Relaxed surfaces of Sc2GeO5 (C2/c)

Miller indices refer to the conventional cell with roughly a = 10.9 Å, b = 10.5 Å, c = 10.7 Å, beta = 93.5°. A slab's termination, or an adsorbate's site, needn't be the most stable one. Unless it was free, the lattice is the bulk crystal's, which may come from another functional.

A (100) slab with OH added as an adsorbate (12 Ge, 1 H, 61 O and 24 Sc atoms, net moment 1 μB), relaxed in r2SCAN with the first 48 atoms held:
98
Lattice="10.491 0 0 0 10.6548 0 0 0 24.6457" pbc="T T F"
O 2.703 0.432 6.122
O 4.983 3.91 6.135
O 7.788 5.759 6.122
O 5.508 9.237 6.135
Sc 3.5 2.356 6.601
O 2.29 3.964 6.55
Sc 6.991 7.683 6.601
O 8.201 9.292 6.55
Ge 6.354 4.853 6.693
Ge 4.137 10.181 6.693
Sc 6.968 0.239 6.759
O 8.097 1.805 6.84
Sc 3.523 5.566 6.759
O 2.394 7.132 6.84
O 5.088 1.036 6.946
O 5.403 6.364 6.946
O 7.14 4.183 8.092
O 3.351 9.51 8.092
Sc 1.571 0.092 8.159
O 9.957 3.515 8.161
Sc 8.92 5.42 8.159
O 0.534 8.842 8.161
O 2.514 2.029 8.344
Ge 9.009 2.03 8.292
Ge 1.482 7.357 8.292
O 7.977 7.356 8.344
O 10.06 0.598 8.41
Sc 1.45 3.94 8.405
O 0.431 5.925 8.41
Sc 9.04 9.267 8.405
O 3.226 5.119 8.722
O 7.265 10.446 8.722
O 8.114 2.239 9.822
O 2.376 7.567 9.822
O 2.123 0.038 10.12
O 4.778 0.437 10.1
Sc 6.795 3.883 10.078
O 8.368 5.365 10.12
O 5.713 5.765 10.1
Sc 3.696 9.21 10.078
Ge 4.133 5.023 10.211
Ge 6.357 10.35 10.211
Sc 3.31 1.836 10.312
O 4.75 3.35 10.27
Sc 7.181 7.164 10.312
O 5.741 8.677 10.27
O 1.866 3.438 10.463
O 8.625 8.766 10.463
O 7.123 0.231 11.677
O 3.381 5.557 11.68
Sc 8.561 1.836 11.835
Sc 1.938 7.164 11.833
O 10.015 0.33 11.855
Ge 1.118 3.98 11.936
O 0.498 5.65 11.856
Ge 9.389 9.32 11.924
O 7.376 3.642 12.027
Sc 8.953 5.117 12.049
O 3.105 8.972 12.034
O 10.029 3.238 12.06
O 0.469 8.566 12.11
Sc 1.572 10.433 12.122
O 2.878 1.437 12.319
O 7.631 6.756 12.303
O 2.026 3.883 13.427
O 8.476 9.19 13.401
O 4.817 3.091 13.749
Sc 3.794 5.08 13.743
Sc 6.72 10.373 13.735
Ge 3.801 1.637 13.817
O 7.74 1.654 13.793
O 2.709 6.936 13.763
Ge 6.776 6.975 13.845
O 5.727 8.401 13.756
O 4.751 0.168 13.969
Sc 6.828 3.606 13.994
O 8.599 4.879 14.04
O 5.794 5.511 14.005
Sc 3.709 8.889 14.028
O 1.966 10.195 14.165
O 10.317 2.708 15.231
O 2.866 1.873 15.272
O 7.775 7.207 15.253
Sc 1.702 3.491 15.39
Sc 8.9 8.863 15.364
Sc 8.725 1.356 15.531
Ge 9.373 4.222 15.46
O 2.971 5.039 15.608
Sc 1.832 6.744 15.574
O 7.533 10.348 15.609
O 10.147 10.585 15.582
O 0.308 8.157 15.727
Ge 1.28 9.708 15.766
O 2.836 8.503 15.862
O 7.914 3.332 15.989
O 0.28 5.156 15.964
O 1.659 10.511 17.295
H 2.552 10.251 17.546

A (100) slab with OH added as an adsorbate (12 Ge, 1 H, 61 O and 24 Sc atoms, net moment 1 μB), relaxed in r2SCAN with the first 48 atoms held:
98
Lattice="10.491 0 0 0 10.6548 0 0 0 24.6457" pbc="T T F"
O 2.703 0.432 6.122
O 4.983 3.91 6.135
O 7.788 5.759 6.122
O 5.508 9.237 6.135
Sc 3.5 2.356 6.601
O 2.29 3.964 6.55
Sc 6.991 7.683 6.601
O 8.201 9.292 6.55
Ge 6.354 4.853 6.693
Ge 4.137 10.181 6.693
Sc 6.968 0.239 6.759
O 8.097 1.805 6.84
Sc 3.523 5.566 6.759
O 2.394 7.132 6.84
O 5.088 1.036 6.946
O 5.403 6.364 6.946
O 7.14 4.183 8.092
O 3.351 9.51 8.092
Sc 1.571 0.092 8.159
O 9.957 3.515 8.161
Sc 8.92 5.42 8.159
O 0.534 8.842 8.161
O 2.514 2.029 8.344
Ge 9.009 2.03 8.292
Ge 1.482 7.357 8.292
O 7.977 7.356 8.344
O 10.06 0.598 8.41
Sc 1.45 3.94 8.405
O 0.431 5.925 8.41
Sc 9.04 9.267 8.405
O 3.226 5.119 8.722
O 7.265 10.446 8.722
O 8.114 2.239 9.822
O 2.376 7.567 9.822
O 2.123 0.038 10.12
O 4.778 0.437 10.1
Sc 6.795 3.883 10.078
O 8.368 5.365 10.12
O 5.713 5.765 10.1
Sc 3.696 9.21 10.078
Ge 4.133 5.023 10.211
Ge 6.357 10.35 10.211
Sc 3.31 1.836 10.312
O 4.75 3.35 10.27
Sc 7.181 7.164 10.312
O 5.741 8.677 10.27
O 1.866 3.438 10.463
O 8.625 8.766 10.463
O 7.108 0.24 11.687
O 3.372 5.553 11.681
Sc 1.938 7.162 11.835
O 9.993 0.324 11.881
Sc 8.545 1.833 11.861
Ge 1.106 3.974 11.931
O 0.493 5.649 11.87
Ge 9.38 9.304 11.932
O 10.017 3.233 12.041
O 7.362 3.63 12.019
O 0.47 8.563 12.039
O 3.125 8.958 12.023
Sc 8.945 5.118 12.059
Sc 1.548 10.442 12.064
O 2.864 1.431 12.323
O 7.622 6.755 12.318
O 1.996 3.878 13.43
O 8.47 9.201 13.417
O 4.793 3.072 13.733
Sc 3.782 5.052 13.74
O 5.683 8.404 13.737
O 2.743 6.968 13.802
Ge 6.722 6.965 13.844
Sc 6.71 10.405 13.759
Ge 3.748 1.636 13.857
O 7.74 1.669 13.865
O 4.713 0.163 13.996
Sc 6.79 3.576 13.953
O 8.592 4.803 14.039
O 5.762 5.488 13.961
Sc 3.689 8.908 13.98
O 1.907 10.146 14.048
O 0.179 7.955 15.175
O 2.823 1.869 15.301
O 10.267 2.685 15.28
O 7.65 7.161 15.291
Sc 1.696 3.437 15.394
Sc 8.778 8.729 15.37
Ge 1.123 9.465 15.44
Ge 9.379 4.223 15.475
O 2.951 5.02 15.599
Sc 1.767 6.65 15.552
O 7.542 10.308 15.596
Sc 8.775 1.25 15.675
O 0.272 5.147 16.006
O 2.559 8.574 16.024
O 10.242 10.396 16.005
O 7.83 3.525 16.06
O 8.386 2.024 17.548
H 7.493 2.163 17.884

A (100) slab with OH added as an adsorbate (12 Ge, 1 H, 61 O and 24 Sc atoms, net moment 1 μB), relaxed in r2SCAN with the first 48 atoms held:
98
Lattice="10.491 0 0 0 10.6548 0 0 0 24.6457" pbc="T T F"
O 2.703 0.432 6.122
O 4.983 3.91 6.135
O 7.788 5.759 6.122
O 5.508 9.237 6.135
Sc 3.5 2.356 6.601
O 2.29 3.964 6.55
Sc 6.991 7.683 6.601
O 8.201 9.292 6.55
Ge 6.354 4.853 6.693
Ge 4.137 10.181 6.693
Sc 6.968 0.239 6.759
O 8.097 1.805 6.84
Sc 3.523 5.566 6.759
O 2.394 7.132 6.84
O 5.088 1.036 6.946
O 5.403 6.364 6.946
O 7.14 4.183 8.092
O 3.351 9.51 8.092
Sc 1.571 0.092 8.159
O 9.957 3.515 8.161
Sc 8.92 5.42 8.159
O 0.534 8.842 8.161
O 2.514 2.029 8.344
Ge 9.009 2.03 8.292
Ge 1.482 7.357 8.292
O 7.977 7.356 8.344
O 10.06 0.598 8.41
Sc 1.45 3.94 8.405
O 0.431 5.925 8.41
Sc 9.04 9.267 8.405
O 3.226 5.119 8.722
O 7.265 10.446 8.722
O 8.114 2.239 9.822
O 2.376 7.567 9.822
O 2.123 0.038 10.12
O 4.778 0.437 10.1
Sc 6.795 3.883 10.078
O 8.368 5.365 10.12
O 5.713 5.765 10.1
Sc 3.696 9.21 10.078
Ge 4.133 5.023 10.211
Ge 6.357 10.35 10.211
Sc 3.31 1.836 10.312
O 4.75 3.35 10.27
Sc 7.181 7.164 10.312
O 5.741 8.677 10.27
O 1.866 3.438 10.463
O 8.625 8.766 10.463
O 7.114 0.238 11.685
O 3.377 5.545 11.687
Sc 8.559 1.831 11.843
Sc 1.947 7.154 11.837
O 10.006 0.32 11.873
O 0.506 5.643 11.886
Ge 9.385 9.303 11.931
O 7.372 3.629 12.018
Ge 1.134 3.968 11.956
Sc 8.952 5.13 12.041
O 0.472 8.555 12.046
O 3.135 8.943 12.022
O 10.027 3.243 12.059
Sc 1.557 10.432 12.066
O 2.872 1.423 12.318
O 7.62 6.771 12.312
O 8.481 9.216 13.423
O 2.026 3.863 13.45
O 4.817 3.061 13.732
O 5.705 8.408 13.748
Ge 3.765 1.629 13.846
O 7.777 1.659 13.818
Sc 3.781 5.027 13.76
O 2.754 6.947 13.809
Sc 6.733 10.423 13.766
Ge 6.74 6.962 13.857
O 4.735 0.157 13.979
Sc 6.804 3.571 13.959
O 8.516 4.91 14.015
O 5.768 5.488 13.987
Sc 3.713 8.893 13.976
O 1.936 10.121 14.041
O 10.282 2.756 14.739
O 0.181 7.939 15.199
O 2.849 1.839 15.293
O 7.653 7.211 15.309
Ge 9.354 4.246 15.362
Sc 8.798 8.774 15.377
Ge 1.149 9.443 15.432
Sc 1.696 3.372 15.485
Sc 1.768 6.623 15.542
Sc 8.862 1.335 15.597
O 2.934 4.984 15.626
O 7.61 10.414 15.619
O 10.266 10.398 15.937
O 8.031 3.277 16.02
O 0.241 5.102 15.978
O 2.576 8.544 16.021
O 0.181 2.371 16.883
H 10.298 3.044 17.473

A (100) slab (12 Ge, 60 O and 24 Sc atoms), relaxed in HSE06+D4 with the first 48 atoms held:
96
Lattice="10.491 0 0 0 10.6548 0 0 0 24.6457" pbc="T T F"
O 2.703 0.432 6.122
O 4.983 3.91 6.135
O 7.788 5.759 6.122
O 5.508 9.237 6.135
Sc 3.5 2.356 6.601
O 2.29 3.964 6.55
Sc 6.991 7.683 6.601
O 8.201 9.292 6.55
Ge 6.354 4.853 6.693
Ge 4.137 10.181 6.693
Sc 6.968 0.239 6.759
O 8.097 1.805 6.84
Sc 3.523 5.566 6.759
O 2.394 7.132 6.84
O 5.088 1.036 6.946
O 5.403 6.364 6.946
O 7.14 4.183 8.092
O 3.351 9.51 8.092
Sc 1.571 0.092 8.159
O 9.957 3.515 8.161
Sc 8.92 5.42 8.159
O 0.534 8.842 8.161
O 2.514 2.029 8.344
Ge 9.009 2.03 8.292
Ge 1.482 7.357 8.292
O 7.977 7.356 8.344
O 10.06 0.598 8.41
Sc 1.45 3.94 8.405
O 0.431 5.925 8.41
Sc 9.04 9.267 8.405
O 3.226 5.119 8.722
O 7.265 10.446 8.722
O 8.114 2.239 9.822
O 2.376 7.567 9.822
O 2.123 0.038 10.12
O 4.778 0.437 10.1
Sc 6.795 3.883 10.078
O 8.368 5.365 10.12
O 5.713 5.765 10.1
Sc 3.696 9.21 10.078
Ge 4.133 5.023 10.211
Ge 6.357 10.35 10.211
Sc 3.31 1.836 10.312
O 4.75 3.35 10.27
Sc 7.181 7.164 10.312
O 5.741 8.677 10.27
O 1.866 3.438 10.463
O 8.625 8.766 10.463
O 7.12 0.237 11.668
O 3.371 5.565 11.668
Sc 8.563 1.836 11.816
Sc 1.928 7.164 11.816
O 10 0.323 11.863
Ge 1.104 3.981 11.917
O 0.491 5.65 11.863
Ge 9.387 9.309 11.917
O 10.02 3.241 12.025
O 7.378 3.629 12.004
Sc 8.941 5.114 12.049
O 0.47 8.569 12.025
O 3.113 8.956 12.004
Sc 1.549 10.442 12.049
O 2.868 1.425 12.304
O 7.623 6.753 12.304
O 2.022 3.883 13.39
O 8.469 9.21 13.39
O 4.819 3.072 13.691
Sc 3.793 5.057 13.705
O 5.672 8.399 13.691
Sc 6.698 10.384 13.705
Ge 3.775 1.639 13.817
O 7.753 1.641 13.763
O 2.738 6.969 13.763
Ge 6.716 6.967 13.817
O 4.717 0.153 13.942
Sc 6.814 3.576 13.946
O 5.774 5.48 13.942
Sc 3.677 8.904 13.946
O 8.588 4.807 14.021
O 1.903 10.134 14.021
O 10.34 2.63 15.148
O 0.151 7.957 15.148
O 2.862 1.876 15.262
Sc 1.725 3.43 15.337
O 7.629 7.204 15.262
Sc 8.766 8.758 15.337
Ge 9.386 4.132 15.402
Ge 1.105 9.46 15.402
Sc 8.757 1.308 15.482
O 2.941 5.035 15.546
Sc 1.734 6.636 15.482
O 7.55 10.363 15.546
O 7.963 3.224 15.976
O 0.262 5.075 15.951
O 2.528 8.552 15.976
O 10.228 10.403 15.951

A (100) slab with OH added as an adsorbate (12 Ge, 1 H, 61 O and 24 Sc atoms, net moment 1 μB), relaxed in HSE06+D4 with the first 48 atoms held:
98
Lattice="10.491 0 0 0 10.6548 0 0 0 24.6457" pbc="T T F"
O 2.703 0.432 6.122
O 4.983 3.91 6.135
O 7.788 5.759 6.122
O 5.508 9.237 6.135
Sc 3.5 2.356 6.601
O 2.29 3.964 6.55
Sc 6.991 7.683 6.601
O 8.201 9.292 6.55
Ge 6.354 4.853 6.693
Ge 4.137 10.181 6.693
Sc 6.968 0.239 6.759
O 8.097 1.805 6.84
Sc 3.523 5.566 6.759
O 2.394 7.132 6.84
O 5.088 1.036 6.946
O 5.403 6.364 6.946
O 7.14 4.183 8.092
O 3.351 9.51 8.092
Sc 1.571 0.092 8.159
O 9.957 3.515 8.161
Sc 8.92 5.42 8.159
O 0.534 8.842 8.161
O 2.514 2.029 8.344
Ge 9.009 2.03 8.292
Ge 1.482 7.357 8.292
O 7.977 7.356 8.344
O 10.06 0.598 8.41
Sc 1.45 3.94 8.405
O 0.431 5.925 8.41
Sc 9.04 9.267 8.405
O 3.226 5.119 8.722
O 7.265 10.446 8.722
O 8.114 2.239 9.822
O 2.376 7.567 9.822
O 2.123 0.038 10.12
O 4.778 0.437 10.1
Sc 6.795 3.883 10.078
O 8.368 5.365 10.12
O 5.713 5.765 10.1
Sc 3.696 9.21 10.078
Ge 4.133 5.023 10.211
Ge 6.357 10.35 10.211
Sc 3.31 1.836 10.312
O 4.75 3.35 10.27
Sc 7.181 7.164 10.312
O 5.741 8.677 10.27
O 1.866 3.438 10.463
O 8.625 8.766 10.463
O 7.133 0.232 11.659
O 3.371 5.558 11.665
O 10.019 0.332 11.835
Sc 8.56 1.838 11.82
Sc 1.929 7.166 11.819
Ge 1.098 3.99 11.91
O 0.49 5.659 11.858
Ge 9.396 9.325 11.911
O 10.019 3.248 12.02
O 7.363 3.628 12.004
Sc 8.937 5.116 12.038
O 3.08 8.989 12.033
O 0.484 8.594 12.117
Sc 1.56 10.449 12.08
O 2.887 1.425 12.268
O 7.622 6.742 12.29
O 2.03 3.86 13.378
O 8.479 9.187 13.372
Ge 3.824 1.593 13.739
Sc 3.797 5.071 13.707
O 2.726 6.923 13.721
O 5.709 8.372 13.71
Sc 6.74 10.35 13.708
O 7.742 1.649 13.753
O 4.786 3.058 13.786
Ge 6.775 6.956 13.844
O 4.766 0.142 13.905
Sc 6.831 3.586 13.968
O 8.576 4.828 13.998
O 5.786 5.485 13.966
Sc 3.743 8.875 13.99
O 1.991 10.354 14.201
O 2.73 1.675 15.128
O 10.313 2.686 15.153
O 7.759 7.218 15.23
Sc 1.664 3.484 15.304
Sc 8.882 8.834 15.336
Ge 9.365 4.185 15.4
Sc 8.741 1.311 15.481
O 2.944 5.001 15.548
Sc 1.823 6.732 15.502
O 7.526 10.347 15.546
O 0.315 8.13 15.624
O 10.141 10.544 15.605
O 2.81 8.507 15.773
Ge 1.255 9.695 15.764
O 0.29 5.109 15.871
O 7.928 3.295 15.954
O 1.668 10.406 17.324
H 2.537 10.078 17.57
